Relaxed structures from a DFT study of interstitial O in amorphous In-Ga-Zn oxide (In:Ga:Zn = 10:1:1)

They can include metastable forms and reference structures, such as a clean host or a free molecule. Learned potentials proposed many of the starting structures, and made any amorphous part.

A periodic cell (Ga6In60O106Zn6), relaxed in r2SCAN:
178
Lattice="13.3438 0 0 0 13.3438 0 0 0 13.3438" pbc="T T T"
O 3.259 1.649 0.047
O 6.01 0.895 0.222
O 0.362 2.598 0.222
In 8.215 7.056 0.228
In 11.867 1.52 0.266
O 4.158 5.886 0.285
In 3.333 3.835 0.373
O 6.567 9.03 0.389
O 9.325 9.002 0.51
Ga 11.18 9.3 0.469
O 6.895 5.424 0.596
O 4.255 11.675 0.704
O 8.102 12.127 0.698
O 1.27 10.71 0.811
O 11.499 11.116 0.856
O 12.907 5.164 1.131
In 6.601 2.89 1.221
O 10.684 2.932 1.284
Ga 1.791 8.973 1.255
In 5.278 10.105 1.632
In 11.125 6.05 1.703
O 3.57 8.899 1.678
In 9.978 12.488 1.692
In 4.921 0.017 1.803
O 11.689 8.117 1.756
Zn 0.245 3.475 1.895
In 5.279 5.739 2.036
O 11.962 0.16 2.095
O 4.845 3.644 2.111
O 2.134 4.092 2.109
In 13.249 11.746 2.058
O 9.027 6.877 2.258
In 9.318 8.86 2.808
O 3.333 0.834 2.857
O 1.33 8.122 2.867
O 5.976 11.8 2.914
O 6.322 1.281 2.958
O 7.881 3.567 3.037
O 9.412 10.917 3.009
O 9.193 0.527 3.055
In 9.76 2.561 3.071
In 1.638 5.939 3.103
O 3.739 6.347 3.346
O 10.504 4.792 3.357
O 13.23 2.679 3.528
O 12.595 10.392 3.538
In 3.106 2.798 3.581
O 6.584 6.186 3.608
O 5.445 9.05 3.637
In 12.745 8.28 3.786
In 3.274 8.693 3.782
O 0.728 12.731 3.768
In 8.559 5.468 3.856
O 13.031 6.14 3.858
In 7.52 13.03 3.918
O 3.212 10.785 4.13
In 12.413 0.831 4.159
O 10.732 8.42 4.366
Zn 10.683 10.807 4.428
In 2.765 12.937 4.423
In 6.475 2.759 4.497
In 12.229 4.236 4.479
Ga 6.516 7.814 4.465
O 1.826 4.324 4.625
O 8.09 8.693 4.624
O 10.874 2.393 4.85
In 5.313 10.916 4.765
O 4.612 3.621 4.864
O 11.573 12.393 5.17
In 4.12 5.797 5.4
O 2.779 7.46 5.38
In 0.11 11.248 5.359
O 2.666 1.612 5.481
O 7.288 1.101 5.638
O 7.139 11.701 5.58
O 0.266 9.093 5.73
O 4.486 12.651 5.72
O 8.929 6.296 5.78
Ga 9.522 8.204 5.784
O 7.577 3.888 5.946
O 2.274 4.633 5.991
O 5.774 7.128 6.005
O 13.009 1.171 6.193
O 9.88 10.265 6.183
O 1.752 12.247 6.256
O 12.302 4.49 6.541
O 4.672 9.891 6.506
In 3.792 2.94 6.791
In 11.482 2.21 7.019
Zn 0.702 5.19 7.037
In 6.941 5.599 7.011
In 1.893 8.237 7.006
In 1.417 0.845 7.093
In 8.452 2.212 7.054
In 5.963 13.318 7.052
O 4.776 4.857 7.239
O 10.555 7.72 7.25
In 8.075 10.68 7.217
In 3.373 11.333 7.215
In 10.796 12.153 7.169
O 9.96 0.693 7.283
In 10.45 5.586 7.373
In 12.256 8.811 7.388
O 12.549 11.008 7.397
O 5.434 1.931 7.599
O 0.252 7.103 7.657
In 5.44 8.524 7.829
O 10.069 3.511 7.855
O 7.579 8.808 7.912
O 1.988 10.024 8.213
O 2.553 2.082 8.34
O 3.47 7.703 8.3
O 7.027 12.071 8.42
O 8.529 5.652 8.485
O 4.364 12.595 8.518
O 1.891 5.135 8.646
O 6.099 6.713 8.729
O 9.678 11.151 8.739
O 12.229 1.908 9.03
O 7.794 2.537 8.987
O 1.222 12.979 8.958
In 4.069 5.838 9.057
O 11.525 5.614 9.192
In 0.339 11.03 9.257
In 5.736 2.764 9.514
O 12.479 9.171 9.486
Ga 8.341 4.174 9.633
In 0.217 6.164 9.625
In 7.906 7.428 9.572
O 4.917 9.685 9.604
In 3.102 0.347 9.82
In 11.447 3.594 9.93
In 2.068 3.487 10.026
O 4.076 3.982 10.005
In 2.938 9.111 9.982
Zn 8.591 12.145 9.967
In 10.571 9.761 10.182
In 5.658 11.743 10.163
O 12.113 12.135 10.212
In 13.182 0.633 10.317
O 0.119 4.131 10.436
O 6.73 4.398 10.464
O 1.661 7.476 10.533
O 9.683 7.924 10.462
O 4.862 1.244 10.613
O 9.666 4.472 10.838
O 1.688 1.567 10.902
Zn 10.689 6.367 11.032
O 4.495 6.745 11.031
O 1.372 10.312 11.035
O 7.341 13.087 10.979
O 3.754 12.152 11.145
O 6.867 10.287 11.202
O 9.638 11.111 11.512
O 12.573 6.538 11.569
In 0.16 8.541 11.611
O 7.186 7.17 11.658
In 5.616 8.664 11.657
O 11.53 3.045 12.021
In 5.805 5.35 12.043
O 3.617 9.1 12.112
O 11.794 9.559 12.111
O 2.069 4.732 12.228
In 11.503 11.964 12.206
In 2.795 6.811 12.316
Ga 4.798 1.613 12.369
O 13.142 0.111 12.463
In 13.271 4.553 12.508
In 2.833 11.039 12.615
O 5.238 3.394 12.738
In 8.035 0.452 12.769
Zn 1.496 1.24 12.833
In 9.733 3.782 12.891
In 8.07 10.444 12.861
O 10.264 0.202 13.053
O 8.154 2.506 13.223
O 10.001 5.871 13.186
O 1.246 7.842 13.3

A periodic cell (Ga6In60O106Zn6), relaxed in HSE06:
178
Lattice="13.3438 0 0 0 13.3438 0 0 0 13.3438" pbc="T T T"
O 3.235 1.699 0.04
O 5.986 0.906 0.238
O 0.33 2.603 0.231
In 8.226 7.066 0.203
In 11.853 1.521 0.265
O 4.144 5.899 0.309
In 3.333 3.862 0.383
O 6.555 9.075 0.386
O 9.318 8.998 0.478
Ga 11.172 9.31 0.452
O 6.88 5.489 0.581
O 4.257 11.677 0.721
O 8.112 12.133 0.683
O 1.292 10.721 0.825
O 11.513 11.123 0.828
O 12.874 5.16 1.107
In 6.59 2.863 1.244
O 10.642 2.896 1.277
Ga 1.805 8.979 1.264
In 5.28 10.116 1.648
In 11.114 6.055 1.666
O 3.578 8.919 1.706
In 9.977 12.485 1.69
In 4.929 0.006 1.819
O 11.659 8.125 1.752
Zn 0.261 3.498 1.894
In 5.285 5.744 2.038
O 11.962 0.146 2.102
O 4.866 3.659 2.117
O 2.151 4.096 2.128
In 13.248 11.739 2.066
O 9.042 6.88 2.232
In 9.367 8.838 2.794
O 3.361 0.834 2.878
O 1.351 8.114 2.87
O 5.976 11.813 2.932
O 6.323 1.296 2.977
O 9.48 10.876 2.965
O 9.171 0.503 3.059
In 9.756 2.535 3.071
O 7.896 3.563 3.064
In 1.672 5.935 3.138
O 10.515 4.806 3.325
O 3.759 6.341 3.374
O 13.203 2.697 3.519
O 12.636 10.38 3.54
In 3.134 2.798 3.587
O 6.612 6.201 3.577
O 5.455 9.061 3.659
In 8.578 5.481 3.822
In 12.77 8.27 3.785
In 3.284 8.707 3.796
O 0.738 12.731 3.767
O 13.073 6.137 3.87
In 7.5 13.056 3.949
In 12.435 0.837 4.157
O 3.232 10.789 4.151
O 10.767 8.431 4.366
Zn 10.696 10.799 4.429
In 2.771 12.934 4.428
In 6.487 2.77 4.517
In 12.206 4.243 4.462
Ga 6.532 7.81 4.458
O 1.864 4.32 4.633
O 8.125 8.656 4.598
O 10.872 2.379 4.83
In 5.32 10.92 4.783
O 4.623 3.609 4.874
O 11.598 12.385 5.174
In 4.122 5.805 5.42
O 2.809 7.488 5.399
In 0.113 11.241 5.362
O 2.676 1.604 5.482
O 7.145 11.696 5.576
O 7.267 1.105 5.668
O 0.268 9.089 5.742
O 4.486 12.645 5.74
O 8.961 6.266 5.754
Ga 9.547 8.173 5.758
O 7.549 3.869 5.993
O 2.278 4.632 5.975
O 5.797 7.111 5.995
O 13.021 1.205 6.187
O 9.862 10.277 6.182
O 1.754 12.239 6.253
O 12.285 4.511 6.508
O 4.689 9.904 6.531
In 3.79 2.937 6.79
In 11.469 2.187 7.012
Zn 0.689 5.196 7.019
In 6.93 5.587 7.016
In 1.894 8.234 7.017
In 1.419 0.834 7.078
In 8.449 2.205 7.074
In 5.941 13.323 7.075
O 4.76 4.861 7.24
O 10.575 7.703 7.222
In 8.068 10.681 7.223
In 3.371 11.328 7.216
In 10.787 12.128 7.155
O 9.959 0.675 7.263
In 10.448 5.568 7.367
In 12.262 8.802 7.391
O 12.544 10.999 7.395
O 5.398 1.917 7.632
O 0.263 7.111 7.672
O 10.068 3.495 7.821
In 5.429 8.521 7.84
O 7.55 8.831 7.938
O 1.997 10.017 8.213
O 2.535 2.075 8.317
O 3.468 7.693 8.309
O 7.008 12.07 8.418
O 8.52 5.65 8.48
O 4.347 12.579 8.533
O 1.865 5.127 8.64
O 6.096 6.71 8.72
O 9.672 11.149 8.739
O 12.198 1.898 9.039
O 7.771 2.555 8.986
O 1.22 12.97 8.95
In 4.071 5.837 9.066
O 11.537 5.581 9.176
In 0.34 11.02 9.253
In 5.718 2.765 9.527
O 12.468 9.181 9.474
Ga 8.318 4.183 9.639
In 0.225 6.15 9.628
In 7.899 7.435 9.557
O 4.908 9.666 9.622
In 3.098 0.335 9.827
In 11.451 3.584 9.941
In 2.053 3.467 9.976
O 4.048 3.977 9.977
In 2.934 9.102 9.989
Zn 8.583 12.138 9.975
In 10.574 9.761 10.184
In 5.648 11.73 10.163
O 12.129 12.12 10.222
In 13.177 0.619 10.296
O 0.126 4.117 10.446
O 9.687 7.921 10.413
O 6.71 4.399 10.474
O 1.662 7.471 10.539
O 4.832 1.269 10.633
O 9.66 4.449 10.825
O 1.678 1.56 10.872
Zn 10.695 6.364 10.989
O 4.49 6.731 11.048
O 1.381 10.299 11.024
O 7.34 13.095 10.988
O 6.852 10.31 11.214
O 3.757 12.153 11.156
O 12.576 6.536 11.545
O 9.644 11.102 11.511
O 7.185 7.207 11.641
In 0.168 8.537 11.609
In 5.616 8.681 11.667
O 11.517 3.06 12.028
In 5.806 5.365 12.055
O 3.626 9.104 12.115
O 11.799 9.536 12.101
In 11.492 11.983 12.199
O 2.054 4.753 12.267
In 2.79 6.802 12.32
O 13.109 0.142 12.434
Ga 4.779 1.642 12.387
In 13.268 4.549 12.505
In 2.853 11.03 12.62
In 8.021 0.457 12.772
Zn 1.475 1.288 12.805
O 5.236 3.416 12.756
In 9.722 3.769 12.886
In 8.064 10.454 12.859
O 10.256 0.203 13.058
O 8.134 2.506 13.236
O 9.979 5.852 13.175
O 1.265 7.869 13.293

A periodic cell (Ga6In60O106Zn6, charge -1, net moment 1 μB), relaxed in r2SCAN:
178
Lattice="13.3438 0 0 0 13.3438 0 0 0 13.3438" pbc="T T T"
O 6.002 0.908 0.194
O 3.313 1.619 0.2
In 8.31 6.978 0.156
In 11.918 1.474 0.32
O 0.407 2.565 0.35
O 4.201 5.931 0.286
O 6.413 9.202 0.363
O 6.932 5.438 0.533
O 9.254 8.95 0.503
Ga 11.121 9.273 0.486
In 3.377 3.87 0.6
O 8.09 12.123 0.702
O 1.192 10.645 0.823
O 4.027 11.796 0.752
O 11.468 11.087 0.867
In 6.645 2.967 1.124
O 12.819 5.107 1.077
O 10.728 2.905 1.29
Ga 1.738 8.919 1.295
In 5.13 10.241 1.637
O 3.519 8.909 1.724
In 9.955 12.456 1.701
In 4.701 0.201 1.778
In 11.123 6.023 1.759
O 11.641 8.107 1.783
Zn 0.256 3.585 1.95
In 5.346 5.864 2.01
O 11.962 0.137 2.136
In 13.227 11.701 2.086
O 5.035 3.786 2.151
O 2.139 4.207 2.323
O 9.058 6.812 2.251
O 6.243 1.341 2.826
In 9.259 8.8 2.838
O 1.286 8.144 2.939
O 5.853 11.902 2.874
O 9.154 0.533 3.004
O 3.192 0.992 3.006
In 9.727 2.547 3.037
O 7.884 3.573 2.981
O 9.405 10.852 2.971
O 10.476 4.728 3.398
O 3.824 6.433 3.363
In 1.655 5.99 3.486
O 6.633 6.252 3.582
O 12.536 10.395 3.565
O 0.172 2.694 3.653
O 5.4 9.099 3.672
O 3.276 10.969 3.744
O 12.922 6.101 3.788
In 12.667 8.283 3.8
In 3.263 8.614 3.845
O 0.692 12.699 3.811
In 7.407 13.163 3.816
In 2.465 2.806 3.942
In 8.537 5.435 3.898
In 12.436 0.791 4.178
In 6.256 2.872 4.282
O 10.66 8.426 4.417
Zn 10.604 10.792 4.45
In 12.206 4.187 4.511
Ga 6.442 7.827 4.494
In 2.713 12.972 4.484
O 10.974 2.323 4.73
O 8.018 8.703 4.654
In 5.377 10.937 4.753
O 4.374 3.5 4.862
O 1.924 4.575 5.208
O 11.517 12.357 5.224
O 2.45 7.127 5.296
In 3.984 5.638 5.382
In 0.045 11.221 5.426
O 7.12 1.247 5.509
O 7.18 11.895 5.491
O 2.539 1.555 5.672
O 0.126 9.072 5.728
O 3.102 9.727 5.665
O 4.438 12.599 5.704
O 7.42 3.977 5.786
O 8.873 6.319 5.808
Ga 9.446 8.247 5.866
O 5.634 7.096 5.982
O 12.983 1.171 6.22
O 9.691 10.268 6.192
O 1.721 12.203 6.298
O 12.327 4.563 6.523
Zn 0.864 5.222 6.758
O 5.527 10.233 6.772
In 8.303 2.264 6.927
In 3.832 2.812 6.861
In 1.905 8.346 6.852
In 11.367 2.066 7.018
In 6.955 5.641 6.965
In 5.971 13.275 6.992
O 9.807 0.638 7.204
In 1.319 0.738 7.22
O 4.637 4.782 7.203
In 7.795 10.609 7.152
In 3.442 11.197 7.165
In 10.629 12.049 7.183
In 10.477 5.56 7.326
O 10.546 7.693 7.27
In 12.265 8.738 7.447
O 12.46 10.967 7.452
O 9.983 3.485 7.576
O 0.33 7.101 7.623
O 5.466 1.853 7.665
In 5.451 8.458 7.812
O 7.657 8.651 7.882
O 3.465 7.712 8.182
O 1.975 10.03 8.287
O 2.566 1.98 8.4
O 7.055 12.125 8.424
O 1.913 5.022 8.48
O 8.547 5.616 8.49
O 4.339 12.531 8.495
O 6.08 6.61 8.699
O 9.619 11.052 8.785
O 7.788 2.571 8.912
O 12.174 1.826 9.044
In 4.008 5.833 8.996
O 1.17 12.946 9.05
O 11.559 5.528 9.152
In 0.294 10.989 9.287
In 0.28 6.089 9.507
O 12.453 9.115 9.537
In 5.768 2.73 9.566
Ga 8.355 4.156 9.636
In 7.905 7.38 9.577
O 4.908 9.597 9.617
In 3.099 0.26 9.844
In 11.543 3.556 9.942
In 2.129 3.41 9.985
O 4.105 3.987 9.981
In 2.909 9.06 9.97
Zn 8.558 12.09 9.977
In 5.651 11.695 10.11
In 10.525 9.708 10.217
O 12.098 12.121 10.269
In 13.168 0.615 10.409
O 0.222 4.09 10.419
O 1.674 7.397 10.512
O 9.685 7.841 10.503
O 4.805 1.251 10.642
O 6.789 4.323 10.562
O 9.735 4.37 10.802
O 1.712 1.528 10.971
Zn 10.746 6.311 10.986
O 4.453 6.73 10.987
O 7.331 13.078 10.98
O 1.319 10.255 11.067
O 6.903 10.267 11.129
O 3.754 12.063 11.134
O 12.622 6.446 11.501
In 0.131 8.46 11.598
O 9.623 11.07 11.565
O 7.152 7.196 11.651
In 5.585 8.695 11.659
O 11.639 2.988 12.02
In 5.763 5.368 12.018
O 3.575 9.077 12.114
O 11.762 9.475 12.138
In 11.478 11.932 12.237
In 2.785 6.783 12.334
Ga 4.772 1.645 12.389
O 2.112 4.686 12.376
O 13.174 0.074 12.529
In 13.331 4.512 12.505
In 2.742 11.003 12.609
In 8.013 0.436 12.774
O 5.175 3.426 12.753
Zn 1.547 1.254 12.907
In 9.823 3.727 12.871
In 8.009 10.439 12.871
O 10.279 0.195 13.08
O 8.2 2.499 13.172
O 10.063 5.815 13.159
O 1.223 7.806 13.305

A periodic cell (Ga6In60O106Zn6, charge -1, net moment 1 μB), relaxed in HSE06:
178
Lattice="13.3438 0 0 0 13.3438 0 0 0 13.3438" pbc="T T T"
In 8.325 6.988 0.141
O 5.982 0.925 0.206
O 3.298 1.668 0.193
In 11.908 1.481 0.324
O 4.216 5.954 0.299
O 0.381 2.568 0.361
O 6.407 9.242 0.361
O 6.936 5.49 0.524
O 9.249 8.95 0.487
Ga 11.117 9.284 0.479
In 3.39 3.9 0.613
O 4.036 11.803 0.747
O 8.1 12.135 0.687
O 1.213 10.668 0.839
O 11.475 11.098 0.846
In 6.635 2.944 1.141
O 12.797 5.104 1.079
O 10.69 2.878 1.286
Ga 1.751 8.939 1.312
In 5.131 10.257 1.639
In 11.121 6.032 1.746
In 9.952 12.462 1.699
In 4.7 0.197 1.786
O 11.625 8.115 1.782
O 3.526 8.939 1.756
Zn 0.281 3.6 1.952
In 5.358 5.871 2.013
O 11.959 0.13 2.143
O 5.055 3.805 2.144
In 13.224 11.702 2.092
O 9.08 6.821 2.238
O 2.155 4.211 2.342
O 6.235 1.348 2.843
In 9.288 8.793 2.829
O 1.304 8.138 2.943
O 9.452 10.833 2.943
O 5.841 11.909 2.887
O 9.13 0.52 3.007
O 3.202 0.986 3.014
In 9.724 2.53 3.041
O 7.894 3.568 3.01
O 10.484 4.735 3.382
O 3.842 6.428 3.38
In 1.67 5.988 3.508
O 6.661 6.275 3.552
O 12.575 10.387 3.564
O 0.172 2.711 3.661
O 5.401 9.11 3.697
O 12.946 6.103 3.789
In 12.688 8.277 3.798
O 3.264 10.985 3.757
O 0.688 12.709 3.814
In 7.388 13.177 3.836
In 2.467 2.809 3.947
In 8.553 5.449 3.868
In 3.276 8.599 3.86
In 12.448 0.794 4.183
In 6.266 2.874 4.3
O 10.684 8.459 4.411
In 12.193 4.188 4.505
Ga 6.452 7.828 4.491
Zn 10.615 10.777 4.451
In 2.705 12.982 4.49
O 8.043 8.678 4.631
O 10.983 2.307 4.706
In 5.37 10.94 4.763
O 4.381 3.483 4.859
O 1.944 4.578 5.208
O 11.531 12.336 5.24
O 2.466 7.123 5.306
In 3.986 5.626 5.388
In 0.046 11.206 5.429
O 7.112 1.246 5.53
O 7.158 11.897 5.493
O 2.531 1.552 5.663
O 0.126 9.063 5.737
O 3.088 9.73 5.656
O 4.426 12.588 5.716
O 7.382 3.966 5.82
O 8.882 6.305 5.788
Ga 9.469 8.237 5.843
O 5.656 7.077 5.974
O 12.978 1.19 6.232
O 9.656 10.264 6.196
O 1.713 12.197 6.29
O 12.321 4.631 6.486
Zn 0.859 5.237 6.75
In 3.834 2.798 6.848
O 5.521 10.208 6.767
In 8.294 2.269 6.928
In 1.918 8.346 6.852
In 11.34 2.007 7.041
In 6.991 5.655 6.951
In 5.955 13.262 7.004
O 9.798 0.598 7.213
In 1.314 0.72 7.205
O 4.584 4.768 7.2
O 10.571 7.672 7.234
In 7.771 10.598 7.151
In 3.431 11.185 7.156
In 10.622 12.008 7.184
In 10.494 5.543 7.327
O 9.984 3.467 7.49
In 12.279 8.721 7.458
O 12.46 10.947 7.456
O 5.433 1.824 7.684
O 0.352 7.121 7.654
In 5.446 8.442 7.817
O 7.631 8.659 7.911
O 3.472 7.696 8.188
O 1.988 10.019 8.292
O 2.556 1.956 8.369
O 7.036 12.104 8.421
O 1.886 5.017 8.481
O 8.562 5.612 8.491
O 4.324 12.503 8.498
O 6.09 6.588 8.676
O 9.63 11.042 8.8
O 7.762 2.598 8.893
In 4.016 5.821 8.997
O 1.169 12.935 9.039
O 12.145 1.826 9.074
O 11.576 5.493 9.152
In 0.301 10.972 9.288
In 0.293 6.085 9.52
O 12.45 9.12 9.537
In 5.749 2.732 9.563
Ga 8.335 4.164 9.645
In 7.904 7.376 9.568
O 4.912 9.572 9.627
In 3.103 0.248 9.84
In 2.108 3.381 9.912
In 11.566 3.555 9.986
O 4.071 3.968 9.953
In 2.915 9.045 9.972
Zn 8.554 12.08 9.98
In 5.64 11.676 10.104
In 10.536 9.705 10.23
O 12.12 12.099 10.283
In 13.17 0.592 10.392
O 0.246 4.087 10.448
O 1.682 7.397 10.527
O 9.692 7.837 10.465
O 6.765 4.325 10.56
O 4.785 1.272 10.653
O 9.727 4.341 10.796
O 1.707 1.518 10.936
Zn 10.757 6.312 10.964
O 4.454 6.709 10.994
O 7.342 13.09 10.98
O 1.338 10.244 11.062
O 6.886 10.296 11.149
O 3.759 12.064 11.133
O 12.632 6.448 11.489
O 7.158 7.224 11.636
In 0.146 8.461 11.605
O 9.632 11.057 11.573
In 5.594 8.708 11.664
O 11.634 3.029 12.049
In 5.774 5.382 12.033
O 3.595 9.081 12.112
O 11.768 9.445 12.137
In 11.461 11.959 12.235
In 2.795 6.786 12.346
Ga 4.758 1.676 12.398
O 13.139 0.11 12.502
In 13.337 4.529 12.521
O 2.096 4.732 12.461
In 2.764 10.994 12.605
In 7.998 0.445 12.773
O 5.181 3.448 12.765
Zn 1.536 1.312 12.877
In 9.81 3.726 12.877
In 8.007 10.451 12.874
O 10.272 0.203 13.086
O 8.185 2.502 13.187
O 10.051 5.805 13.156
O 1.252 7.842 13.304

A periodic cell (Ga6In60O106Zn6, charge -2), relaxed in r2SCAN:
178
Lattice="13.3438 0 0 0 13.3438 0 0 0 13.3438" pbc="T T T"
O 5.994 0.975 0.159
O 3.303 1.708 0.153
In 8.305 6.998 0.175
In 11.933 1.503 0.326
O 6.354 9.299 0.338
O 0.424 2.586 0.383
O 4.179 6 0.354
O 9.219 8.979 0.529
Ga 11.09 9.294 0.509
In 3.371 3.915 0.63
O 6.914 5.48 0.568
O 4.067 11.878 0.615
O 8.108 12.178 0.676
O 1.201 10.687 0.819
O 11.457 11.112 0.864
In 6.628 3.028 1.14
O 12.827 5.123 1.111
O 10.742 2.932 1.306
Ga 1.722 8.961 1.287
O 3.516 8.875 1.629
In 5.04 10.334 1.634
In 4.753 0.224 1.742
In 9.955 12.488 1.688
In 11.125 6.042 1.776
O 11.648 8.12 1.786
Zn 0.298 3.615 1.983
O 11.972 0.162 2.137
O 4.993 3.858 2.13
In 5.288 5.936 2.075
In 13.214 11.714 2.076
O 9.057 6.831 2.271
O 2.156 4.277 2.456
O 6.279 1.406 2.807
O 5.985 11.978 2.782
O 3.2 0.968 2.922
In 9.202 8.822 2.871
O 9.202 0.566 3.014
O 7.907 3.607 2.981
O 1.3 8.239 2.988
O 9.394 10.875 2.962
In 9.75 2.581 3.053
O 10.486 4.75 3.421
In 1.659 6.125 3.416
O 3.781 6.596 3.533
O 3.538 10.992 3.527
O 6.625 6.254 3.598
O 5.484 9.096 3.59
O 12.507 10.396 3.55
O 0.202 2.713 3.683
O 12.935 6.106 3.761
In 12.627 8.289 3.82
In 3.3 8.851 3.777
O 0.705 12.676 3.786
In 7.446 13.207 3.798
In 8.54 5.455 3.925
In 2.51 2.723 3.973
In 12.467 0.792 4.183
In 6.329 2.878 4.323
In 2.787 12.818 4.338
O 10.62 8.422 4.426
In 12.212 4.201 4.528
Ga 6.409 7.821 4.523
Zn 10.574 10.813 4.452
In 5.49 10.957 4.647
O 11.005 2.333 4.748
O 7.99 8.704 4.696
O 4.465 3.516 4.813
O 11.518 12.361 5.218
In 0.016 11.181 5.408
O 7.15 1.242 5.527
In 3.933 5.571 5.461
O 2.029 6.566 5.526
O 7.237 11.908 5.454
O 2.659 1.307 5.581
O 2.178 4.016 5.724
O 0.093 9.031 5.726
O 4.468 12.499 5.665
O 7.51 3.972 5.792
O 8.874 6.323 5.828
O 3.174 9.335 5.775
Ga 9.417 8.242 5.902
O 5.607 7.053 5.993
O 13.027 1.129 6.224
O 9.696 10.281 6.197
O 1.765 12.03 6.2
O 12.366 4.609 6.526
Zn 0.954 5.202 6.736
O 5.577 10.181 6.685
In 3.703 2.836 6.789
In 8.373 2.252 6.923
In 1.859 8.188 6.866
In 11.44 2.068 7.039
In 6.92 5.593 6.996
In 5.91 13.283 6.97
In 1.409 0.589 7.109
In 7.776 10.612 7.123
In 3.473 11.04 7.061
O 9.859 0.65 7.213
In 10.628 12.047 7.188
O 4.747 4.753 7.261
In 10.485 5.563 7.347
O 10.528 7.698 7.298
O 12.454 10.965 7.446
In 12.24 8.755 7.476
O 5.349 1.845 7.616
O 10.04 3.475 7.6
O 0.25 7.148 7.743
In 5.425 8.429 7.767
O 7.673 8.643 7.841
O 3.459 7.646 8.211
O 2.512 1.924 8.348
O 1.963 9.979 8.272
O 7.032 12.135 8.392
O 4.298 12.459 8.412
O 1.912 5.06 8.541
O 8.54 5.606 8.496
O 6.087 6.639 8.728
O 9.607 11.063 8.793
O 7.738 2.599 8.863
In 4.027 5.805 9.046
O 1.167 12.915 8.995
O 12.157 1.834 9.078
O 11.535 5.522 9.193
In 0.31 10.971 9.274
In 5.703 2.75 9.48
In 0.272 6.083 9.55
Ga 8.313 4.158 9.65
In 7.906 7.402 9.559
O 12.424 9.15 9.57
O 4.908 9.575 9.573
In 3.112 0.246 9.774
In 2.074 3.363 9.884
In 2.9 9.043 9.946
In 11.521 3.558 9.974
O 4.042 3.95 10.009
In 5.63 11.662 10.046
Zn 8.538 12.095 9.971
In 10.507 9.729 10.241
O 12.106 12.114 10.265
In 13.19 0.591 10.373
O 0.218 4.08 10.454
O 6.726 4.333 10.527
O 9.674 7.854 10.507
O 4.799 1.257 10.612
O 1.659 7.41 10.556
O 9.691 4.349 10.821
O 1.717 1.5 10.934
Zn 10.732 6.322 10.995
O 4.452 6.723 11.028
O 3.741 12.032 11.044
O 7.333 13.095 10.97
O 1.302 10.266 11.075
O 6.915 10.272 11.085
O 12.603 6.454 11.526
In 0.108 8.478 11.608
O 9.614 11.092 11.583
O 7.157 7.213 11.665
In 5.584 8.713 11.657
In 5.782 5.398 12.045
O 11.638 3.036 12.056
O 3.563 9.09 12.076
O 11.734 9.475 12.162
In 11.47 11.964 12.232
Ga 4.763 1.717 12.348
In 2.779 6.832 12.374
O 13.171 0.104 12.515
In 13.326 4.54 12.532
O 2.084 4.765 12.491
In 2.741 11.026 12.563
In 8.002 0.487 12.754
O 5.178 3.483 12.758
Zn 1.547 1.295 12.877
In 9.818 3.752 12.898
In 7.97 10.481 12.87
O 10.29 0.239 13.072
O 8.193 2.539 13.196
O 10.06 5.839 13.174
O 1.179 7.828 13.335
